Relaxed structures: P4mm BaTiO3(100) on Pnma PbBi2S4(001)

3 cells of BaTiO3(100) on 1 of PbBi2S4(001), with [001] along [010]; the film is strained by +1.1% and −1.5% in the plane and +0.9% along its normal. The learned potential PET-MAD placed the film on the substrate, for up to three pairs of terminations. DFT then relaxed up to 6 Å on each side of the interface, with the rest of the substrate held and the rest of the film rigid, and the same atoms of each slab alone.

The interface (15 Ba, 16 Bi, 45 O, 8 Pb, 32 S and 15 Ti atoms), relaxed in r2SCAN+rVV10:
131
Lattice="4.0817 0 0 0 11.7526 0 0 0 61.44" pbc="T T F"
S 1.02 11.451 6.671
S 3.063 3.12 6.924
Pb 1.024 8.902 7.876
Bi 3.062 0.795 8.072
Bi 1.026 4.331 8.433
S 3.059 6.433 8.385
S 3.061 9.724 9.632
S 1.018 1.959 10.004
Bi 3.064 6.978 11.044
S 1.022 5.214 11.148
Bi 1.02 10.943 11.462
Pb 3.061 2.912 12.01
S 1.02 8.674 12.703
S 3.061 0.205 12.895
S 3.061 6.081 13.961
S 1.02 2.798 14.153
Pb 3.061 8.789 14.846
Bi 1.02 5.085 15.479
Bi 3.061 1.201 15.644
S 1.02 11.126 15.732
S 1.02 7.811 16.88
S 3.061 3.942 17.239
S 3.061 0.627 18.387
Bi 1.02 10.552 18.475
Bi 3.061 6.668 18.639
Pb 1.02 2.964 19.273
S 3.061 8.954 19.966
S 1.02 5.671 20.157
S 1.02 11.547 21.224
S 3.061 3.078 21.416
Pb 1.02 8.84 22.109
Bi 3.061 0.791 22.742
Bi 1.02 4.675 22.907
S 3.061 6.503 22.995
S 3.061 9.818 24.143
S 1.02 1.934 24.502
S 1.02 5.25 25.65
Bi 3.061 7.077 25.738
Bi 1.02 10.961 25.902
Pb 3.061 2.912 26.536
S 1.02 8.674 27.229
S 3.061 0.205 27.421
S 3.061 6.081 28.487
S 1.02 2.798 28.679
Pb 3.061 8.789 29.372
Bi 3.115 1.563 30.165
Bi 1.037 5.103 30.16
S 0.913 11.594 31.231
S 1.143 7.773 31.282
S 3.107 3.752 31.648
Bi 2.831 7.668 33.366
Bi 3.864 11.63 33.597
S 1.379 1.708 34.304
S 1.198 5.922 34.3
S 1.246 9.588 34.403
Pb 3.469 3.783 35.012
O 1.265 3.786 36.675
O 3.302 1.881 36.83
O 3.295 5.704 36.824
Ti 1.492 1.748 36.897
Ti 1.491 5.86 36.888
O 1.351 7.712 36.944
Ti 1.541 9.681 36.913
O 3.295 9.68 36.918
O 1.321 11.63 36.912
O 1.346 1.87 38.827
Ba 3.461 3.797 38.807
O 1.342 5.721 38.826
Ba 3.471 7.718 38.817
Ba 3.47 11.626 38.822
O 1.344 9.682 38.88
Ti 1.496 1.825 40.849
O 3.326 1.847 40.833
O 1.329 3.805 40.839
Ti 1.496 5.738 40.844
O 3.325 5.752 40.832
O 1.336 7.713 40.834
Ti 1.497 9.656 40.837
O 3.33 9.674 40.845
O 1.336 11.653 40.837
O 1.354 1.851 42.825
Ba 3.466 3.783 42.826
O 1.354 5.769 42.825
Ba 3.466 7.7 42.826
O 1.354 9.687 42.825
Ba 3.466 11.618 42.826
Ti 1.492 1.789 44.832
O 3.327 1.865 44.831
O 1.331 3.827 44.831
Ti 1.492 5.706 44.832
O 3.327 5.782 44.831
O 1.331 7.745 44.831
Ti 1.492 9.624 44.832
O 3.327 9.7 44.831
O 1.331 11.662 44.831
O 1.354 1.851 46.837
Ba 3.466 3.783 46.837
O 1.354 5.769 46.837
Ba 3.466 7.7 46.837
O 1.354 9.687 46.837
Ba 3.466 11.618 46.837
Ti 1.492 1.789 48.844
O 3.327 1.865 48.843
O 1.331 3.827 48.843
Ti 1.492 5.706 48.844
O 3.327 5.782 48.843
O 1.331 7.745 48.843
Ti 1.492 9.624 48.844
O 3.327 9.7 48.843
O 1.331 11.662 48.843
O 1.352 1.849 50.819
Ba 3.462 3.788 50.814
O 1.352 5.767 50.819
Ba 3.462 7.705 50.814
O 1.352 9.684 50.819
Ba 3.462 11.623 50.814
O 1.347 3.804 52.844
O 1.347 7.722 52.844
O 1.347 11.639 52.844
Ti 1.467 1.83 52.869
O 3.359 1.84 52.866
Ti 1.467 5.747 52.869
O 3.359 5.758 52.866
Ti 1.467 9.665 52.869
O 3.359 9.675 52.866
Ba 3.466 3.794 54.727
Ba 3.466 7.712 54.727
Ba 3.466 11.629 54.727
O 1.347 1.846 54.766
O 1.347 5.763 54.766
O 1.347 9.681 54.766

The strained slab of P4mm BaTiO3(100) alone (15 Ba, 45 O and 15 Ti atoms), relaxed in r2SCAN+rVV10:
75
Lattice="4.0817 0 0 0 11.7526 0 0 0 32" pbc="T T F"
O 1.298 3.839 7.036
O 1.298 7.757 7.036
O 1.298 11.675 7.036
O 3.275 1.861 7.085
O 3.275 5.778 7.085
O 3.275 9.695 7.085
Ti 1.503 1.81 7.175
Ti 1.503 5.728 7.175
Ti 1.503 9.644 7.175
Ba 3.467 3.797 8.971
Ba 3.467 7.715 8.972
Ba 3.467 11.632 8.971
O 1.358 1.85 9.053
O 1.358 5.767 9.052
O 1.358 9.685 9.052
Ti 1.512 1.836 11.066
O 3.333 1.841 11.054
O 1.339 3.804 11.05
Ti 1.512 5.753 11.067
O 3.333 5.758 11.054
O 1.339 7.721 11.05
Ti 1.512 9.671 11.067
O 3.333 9.676 11.054
O 1.339 11.638 11.05
O 1.365 1.855 13.035
Ba 3.477 3.787 13.036
O 1.365 5.772 13.035
Ba 3.477 7.704 13.036
O 1.365 9.69 13.035
Ba 3.477 11.621 13.036
Ti 1.504 1.792 15.042
O 3.339 1.868 15.041
O 1.342 3.831 15.041
Ti 1.504 5.71 15.042
O 3.339 5.786 15.041
O 1.342 7.748 15.041
Ti 1.504 9.627 15.042
O 3.339 9.703 15.041
O 1.342 11.666 15.041
O 1.365 1.855 17.047
Ba 3.477 3.787 17.047
O 1.365 5.772 17.047
Ba 3.477 7.704 17.047
O 1.365 9.69 17.047
Ba 3.477 11.621 17.047
Ti 1.504 1.792 19.053
O 3.339 1.868 19.053
O 1.342 3.831 19.052
Ti 1.504 5.71 19.053
O 3.339 5.786 19.053
O 1.342 7.748 19.052
Ti 1.504 9.627 19.053
O 3.339 9.703 19.053
O 1.342 11.666 19.052
O 1.364 1.853 21.029
Ba 3.474 3.791 21.023
O 1.364 5.77 21.029
Ba 3.474 7.709 21.023
O 1.364 9.688 21.029
Ba 3.474 11.626 21.023
Ti 1.478 1.833 23.079
O 3.37 1.844 23.075
O 1.358 3.808 23.054
Ti 1.478 5.751 23.079
O 3.37 5.761 23.075
O 1.358 7.725 23.054
Ti 1.478 9.669 23.079
O 3.37 9.679 23.075
O 1.358 11.643 23.054
Ba 3.478 3.798 24.936
Ba 3.478 7.715 24.936
Ba 3.478 11.633 24.936
O 1.358 1.85 24.976
O 1.358 5.767 24.976
O 1.358 9.685 24.976

The interface (15 Ba, 16 Bi, 45 O, 8 Pb, 32 S and 15 Ti atoms), relaxed in r2SCAN+rVV10:
131
Lattice="4.0817 0 0 0 11.7526 0 0 0 64" pbc="T T F"
S 1.02 11.451 7.571
S 3.063 3.12 7.824
Pb 1.024 8.902 8.776
Bi 3.062 0.795 8.972
Bi 1.026 4.331 9.332
S 3.059 6.433 9.285
S 3.061 9.724 10.532
S 1.018 1.959 10.904
Bi 3.064 6.978 11.943
S 1.022 5.214 12.047
Bi 1.02 10.943 12.362
Pb 3.061 2.912 12.909
S 1.02 8.674 13.602
S 3.061 0.205 13.794
S 3.061 6.081 14.861
S 1.02 2.798 15.053
Pb 3.061 8.789 15.746
Bi 1.02 5.085 16.379
Bi 3.061 1.201 16.543
S 1.02 11.126 16.632
S 1.02 7.811 17.78
S 3.061 3.942 18.138
S 3.061 0.627 19.287
Bi 1.02 10.552 19.375
Bi 3.061 6.668 19.539
Pb 1.02 2.964 20.172
S 3.061 8.954 20.866
S 1.02 5.671 21.057
S 1.02 11.547 22.124
S 3.061 3.078 22.316
Pb 1.02 8.84 23.009
Bi 3.061 0.791 23.642
Bi 1.02 4.675 23.806
S 3.061 6.503 23.895
S 3.061 9.818 25.043
S 1.02 1.934 25.401
S 1.02 5.25 26.55
Bi 3.061 7.077 26.638
Bi 1.02 10.961 26.802
Pb 3.061 2.912 27.435
S 1.02 8.674 28.128
S 3.061 0.205 28.32
S 3.061 6.081 29.387
S 1.02 2.798 29.579
Pb 3.061 8.789 30.272
Bi 1.022 5.092 30.844
S 1.022 11.116 31.139
Bi 3.064 1.165 31.164
S 1.024 7.812 32.237
S 3.064 3.825 32.65
Bi 1.023 10.345 33.834
S 3.067 0.581 33.956
Bi 3.079 6.69 34.067
Pb 1.032 3.04 34.482
S 3.064 9 35.23
S 1.033 5.593 35.515
O 1.196 2.991 38.392
Ba 3.312 4.997 38.443
Ba 3.314 1.018 38.452
O 1.2 6.954 38.505
Ba 3.319 8.873 38.484
O 1.199 10.855 38.462
Ti 1.321 3.001 40.309
O 3.198 3.003 40.319
Ti 1.32 10.836 40.344
O 1.187 1.059 40.37
O 1.188 4.954 40.366
Ti 1.32 6.919 40.359
O 3.205 6.913 40.386
O 1.199 8.895 40.411
O 3.204 10.854 40.365
Ba 3.306 1.045 42.39
O 1.205 3.012 42.394
Ba 3.307 4.948 42.391
O 1.197 6.925 42.422
Ba 3.307 8.877 42.402
O 1.2 10.861 42.414
O 1.178 1.076 44.373
Ti 1.339 2.955 44.375
O 3.175 3.031 44.374
O 1.178 4.993 44.373
Ti 1.339 6.873 44.375
O 3.175 6.949 44.374
O 1.178 8.911 44.373
Ti 1.339 10.79 44.375
O 3.175 10.866 44.374
Ba 3.313 1.032 46.38
O 1.201 3.018 46.379
Ba 3.313 4.949 46.38
O 1.201 6.935 46.379
Ba 3.313 8.867 46.38
O 1.201 10.853 46.379
O 1.178 1.076 48.385
Ti 1.339 2.955 48.386
O 3.175 3.031 48.386
O 1.178 4.993 48.385
Ti 1.339 6.873 48.386
O 3.175 6.949 48.386
O 1.178 8.911 48.385
Ti 1.339 10.79 48.386
O 3.175 10.866 48.386
Ba 3.313 1.032 50.391
O 1.201 3.018 50.391
Ba 3.313 4.949 50.391
O 1.201 6.935 50.391
Ba 3.313 8.867 50.391
O 1.201 10.853 50.391
O 1.172 1.072 52.378
Ti 1.345 2.966 52.359
O 3.165 3.012 52.374
O 1.172 4.989 52.378
Ti 1.345 6.884 52.359
O 3.165 6.929 52.374
O 1.172 8.907 52.378
Ti 1.345 10.801 52.359
O 3.165 10.847 52.374
O 1.193 3.018 54.37
O 1.193 6.935 54.37
O 1.193 10.853 54.37
Ba 3.307 1.035 54.45
Ba 3.307 4.953 54.45
Ba 3.307 8.87 54.45
Ti 1.341 2.961 56.252
O 3.115 3.03 56.346
Ti 1.341 6.878 56.252
O 3.115 6.947 56.346
Ti 1.341 10.796 56.252
O 3.115 10.865 56.346
O 1.137 1.097 56.404
O 1.137 5.015 56.404
O 1.137 8.932 56.404

The strained slab of P4mm BaTiO3(100) alone (15 Ba, 45 O and 15 Ti atoms), relaxed in r2SCAN+rVV10:
75
Lattice="4.0817 0 0 0 11.7526 0 0 0 32" pbc="T T F"
O 1.201 2.998 7.019
O 1.201 6.916 7.02
O 1.201 10.833 7.019
Ba 3.325 1.036 7.061
Ba 3.325 4.954 7.061
Ba 3.324 8.871 7.061
O 1.197 1.039 8.945
Ti 1.326 2.993 8.92
O 3.209 2.996 8.927
O 1.197 4.957 8.945
Ti 1.325 6.911 8.92
O 3.209 6.914 8.927
O 1.197 8.874 8.945
Ti 1.326 10.829 8.92
O 3.209 10.831 8.927
Ba 3.315 1.028 10.977
O 1.206 3.003 10.964
Ba 3.315 4.945 10.978
O 1.207 6.921 10.964
Ba 3.315 8.863 10.978
O 1.206 10.838 10.964
O 1.185 1.065 12.946
Ti 1.346 2.944 12.947
O 3.181 3.02 12.947
O 1.185 4.982 12.946
Ti 1.346 6.862 12.947
O 3.181 6.938 12.947
O 1.185 8.9 12.946
Ti 1.346 10.779 12.947
O 3.181 10.855 12.947
Ba 3.319 1.021 14.952
O 1.207 3.007 14.952
Ba 3.319 4.938 14.952
O 1.207 6.924 14.952
Ba 3.319 8.856 14.952
O 1.207 10.842 14.952
O 1.185 1.065 16.958
Ti 1.346 2.944 16.959
O 3.181 3.02 16.958
O 1.185 4.982 16.958
Ti 1.346 6.862 16.959
O 3.181 6.938 16.958
O 1.185 8.9 16.958
Ti 1.346 10.779 16.959
O 3.181 10.855 16.958
Ba 3.319 1.021 18.964
O 1.207 3.007 18.963
Ba 3.319 4.938 18.964
O 1.207 6.924 18.963
Ba 3.319 8.856 18.964
O 1.207 10.842 18.963
Ti 1.351 2.955 20.932
O 3.171 3.001 20.947
Ti 1.351 6.873 20.932
O 3.171 6.918 20.947
Ti 1.351 10.79 20.932
O 3.171 10.836 20.947
O 1.179 1.061 20.951
O 1.179 4.978 20.951
O 1.179 8.896 20.951
O 1.199 3.007 22.943
O 1.199 6.924 22.943
O 1.199 10.842 22.943
Ba 3.313 1.024 23.023
Ba 3.313 4.942 23.023
Ba 3.313 8.859 23.023
Ti 1.348 2.95 24.825
Ti 1.348 6.867 24.825
Ti 1.348 10.785 24.825
O 3.121 3.019 24.919
O 3.121 6.936 24.919
O 3.121 10.854 24.919
O 1.144 1.086 24.976
O 1.144 5.004 24.976
O 1.144 8.921 24.976
